Relaxed point defects in CoGaGe2 (Cmcm)

Each is one defect in a periodic cell, named by the atoms that it adds and removes. Nearby atoms may have rearranged, and its site needn't be the most stable one. Unless it was free, the lattice is the bulk crystal's, which may come from another functional.

Se in place of one Co atom (Co15Ga16Ge32Se), relaxed in r2SCAN:
64
Lattice="7.3707 0 -7.6012 -7.3707 -8.4904 0 -14.7414 -16.9809 -15.2024" pbc="T T T"
Ga -12.56 -21.703 -20.92
Ge -11.072 -20.017 -19.329
Ge -16.652 -24.358 -19.244
Ge -9.222 -18.291 -18.642
Ge -14.737 -22.19 -18.265
Ga -7.367 -16.372 -17.242
Co -16.575 -23.048 -17.057
Ga -12.873 -20.601 -17.061
Co -11.063 -18.921 -17.095
Ga -11.08 -16.439 -17.085
Co -5.529 -14.558 -17.057
Ge -18.432 -22.456 -15.618
Ge -9.198 -18.208 -15.567
Ge -12.892 -18.221 -15.535
Ge -7.367 -13.999 -15.451
Ge -12.866 -15.78 -14.956
Ge -9.244 -15.782 -14.864
Ge -3.677 -11.52 -14.888
Ge -14.737 -20.017 -14.824
Co -16.628 -19.483 -13.312
Ga -11.086 -17.602 -13.306
Ga -14.738 -17.477 -13.301
Co -11.078 -15.171 -13.314
Co -7.367 -15.186 -13.3
Ga -9.25 -13.386 -13.306
Ga -5.484 -13.387 -13.306
Co -5.476 -10.993 -13.312
Ge -9.235 -15.778 -11.781
Ge -7.367 -11.521 -11.811
Ge -3.661 -11.526 -11.728
Ge -12.823 -15.868 -11.643
Ge -7.367 -13.959 -11.113
Ge -11.087 -13.975 -11.038
Ge -5.512 -9.801 -11.041
Ge -1.85 -9.703 -11.031
Co -9.228 -14.56 -9.616
Co 1.865 -6.07 -9.616
Ga -9.194 -12.146 -9.511
Ga -5.539 -12.146 -9.511
Co -3.67 -10.431 -9.493
Co -7.367 -10.326 -9.501
Ga -3.654 -7.949 -9.484
Ga 0.004 -7.887 -9.498
Ge 0.004 -5.483 -8.194
Ge -11.043 -13.966 -8.017
Ge -5.535 -9.717 -7.966
Ge -1.841 -9.73 -7.933
Ge -1.868 -7.289 -7.355
Ge -5.489 -7.292 -7.263
Ge 3.685 -3.029 -7.287
Ge -7.367 -11.567 -7.23
Co -9.231 -10.856 -5.713
Ga -7.367 -9.091 -5.747
Ga -3.647 -9.112 -5.704
Co -3.656 -6.681 -5.713
Ga -2.174 -4.722 -5.717
Co 1.868 -2.366 -5.713
Se 0.004 -5.926 -5.384
Ge -5.498 -7.287 -4.179
Ge 0.004 -2.924 -4.159
Ge -3.647 -5.484 -3.436
Ge 1.857 -1.212 -3.429
Ga -1.86 -3.621 -1.859
Co 0.004 -1.788 -1.855

Se in place of one Ga atom (Co16Ga15Ge32Se, net moment 2.1 μB), relaxed in r2SCAN:
64
Lattice="7.3707 0 -7.6012 -7.3707 -8.4904 0 -14.7414 -16.9809 -15.2024" pbc="T T T"
Co -14.741 -23.662 -20.903
Ga -12.908 -21.833 -20.903
Ge -16.582 -24.26 -19.351
Ge -11.077 -19.989 -19.358
Ge -9.218 -18.207 -18.656
Ge -14.741 -22.462 -18.644
Co -16.586 -23.049 -17.104
Ga -12.884 -20.618 -17.097
Co -11.056 -18.813 -17.103
Ga -11.056 -16.371 -17.103
Ga -7.371 -16.374 -17.089
Co -5.526 -14.558 -17.104
Ge -18.444 -22.437 -15.554
Ge -9.207 -18.186 -15.58
Ge -7.371 -13.966 -15.559
Ge -12.894 -18.207 -15.549
Ge -12.9 -15.77 -14.854
Ge -9.242 -15.74 -14.865
Ge -14.741 -20.021 -14.847
Ge -3.664 -11.498 -14.847
Co -16.59 -19.414 -13.302
Ga -14.741 -17.604 -13.302
Ga -11.044 -17.588 -13.302
Co -11.083 -15.144 -13.302
Co -7.371 -15.143 -13.302
Ga -9.226 -13.349 -13.302
Ga -5.516 -13.349 -13.302
Co -5.522 -10.924 -13.302
Ge -7.371 -11.531 -11.757
Ge -3.664 -11.498 -11.757
Ge -12.9 -15.77 -11.75
Ge -9.242 -15.74 -11.739
Ge -11.074 -13.946 -11.051
Ge -5.523 -9.716 -11.055
Ge -7.371 -13.966 -11.045
Ge -1.837 -9.695 -11.024
Co -9.215 -14.558 -9.5
Ga -9.228 -12.128 -9.508
Ga -5.513 -12.128 -9.508
Co -7.371 -10.32 -9.513
Co -3.685 -10.323 -9.501
Ga -3.685 -7.88 -9.501
Ga 0 -7.883 -9.515
Co 1.844 -6.068 -9.5
Ge -11.038 -13.946 -7.952
Ge -5.534 -9.695 -7.979
Ge 0 -5.481 -7.96
Ge -1.848 -9.716 -7.948
Ge -7.371 -11.557 -7.299
Ge -1.841 -7.28 -7.253
Ge -5.5 -7.25 -7.264
Ge 3.664 -3.008 -7.246
Co -9.17 -10.897 -5.701
Se -7.371 -9.109 -5.701
Ga -3.697 -9.098 -5.701
Co -3.658 -6.654 -5.701
Ga -1.834 -4.852 -5.701
Co 1.799 -2.406 -5.701
Ge -5.5 -7.25 -4.138
Ge 0 -3.067 -4.103
Ge -3.668 -5.456 -3.449
Ge 1.837 -1.205 -3.423
Ga -1.857 -3.637 -1.894
Co 0 -1.83 -1.889

Se in place of one Ge atom (Co16Ga16Ge31Se), relaxed in r2SCAN:
64
Lattice="7.3707 0 -7.6012 -7.3707 -8.4904 0 -14.7414 -16.9809 -15.2024" pbc="T T T"
Co -14.834 -23.736 -20.921
Ga -12.708 -21.731 -20.83
Ge -16.578 -24.279 -19.272
Ge -11.039 -20.002 -19.345
Se -14.454 -22.254 -19.034
Ge -9.229 -18.225 -18.633
Ga -7.407 -16.331 -17.188
Ga -12.868 -20.608 -17.066
Co -11.074 -18.813 -17.083
Ga -11.107 -16.396 -17.059
Co -5.451 -14.587 -17.072
Co -16.745 -23.145 -17
Ge -7.4 -13.998 -15.643
Ge -18.465 -22.434 -15.506
Ge -12.914 -18.18 -15.527
Ge -9.213 -18.195 -15.545
Ge -14.736 -20.047 -14.882
Ge -3.691 -11.516 -14.861
Ge -9.254 -15.767 -14.819
Ge -12.934 -15.733 -14.806
Co -16.571 -19.43 -13.316
Ga -14.775 -17.642 -13.3
Ga -11.053 -17.601 -13.3
Co -11.094 -15.164 -13.26
Co -7.381 -15.145 -13.3
Ga -9.191 -13.36 -13.322
Ga -5.537 -13.359 -13.313
Co -5.532 -10.944 -13.312
Ge -7.382 -11.533 -11.758
Ge -3.675 -11.534 -11.751
Ge -12.87 -15.896 -11.743
Ge -9.213 -15.74 -11.745
Ge -11.044 -13.965 -11.018
Ge -7.36 -13.949 -11.029
Ge -5.532 -9.795 -11.033
Ge -1.884 -9.671 -11.028
Co -9.181 -14.551 -9.474
Ga -9.197 -12.125 -9.484
Ga -5.529 -12.129 -9.463
Co -7.382 -10.319 -9.487
Co -3.677 -10.32 -9.494
Ga -3.692 -7.89 -9.481
Ga 0.014 -7.864 -9.49
Co 1.833 -6.058 -9.487
Ge -5.531 -9.676 -7.964
Ge -1.824 -9.735 -7.97
Ge -11.037 -13.955 -7.929
Ge -0.001 -5.466 -7.889
Ge -1.861 -7.31 -7.264
Ge 3.696 -2.998 -7.278
Ge -7.353 -11.523 -7.223
Ge -5.526 -7.248 -7.247
Ga -7.36 -9.046 -5.766
Co -9.241 -10.892 -5.71
Ga -3.647 -9.08 -5.688
Co -3.66 -6.663 -5.68
Ga -1.893 -4.846 -5.691
Co 1.892 -2.327 -5.734
Ge -5.521 -7.25 -4.157
Ge 0.001 -2.815 -4.224
Ge -3.667 -5.466 -3.431
Ge 1.885 -1.182 -3.443
Ga -1.828 -3.699 -1.931
Co 0.011 -1.8 -1.928
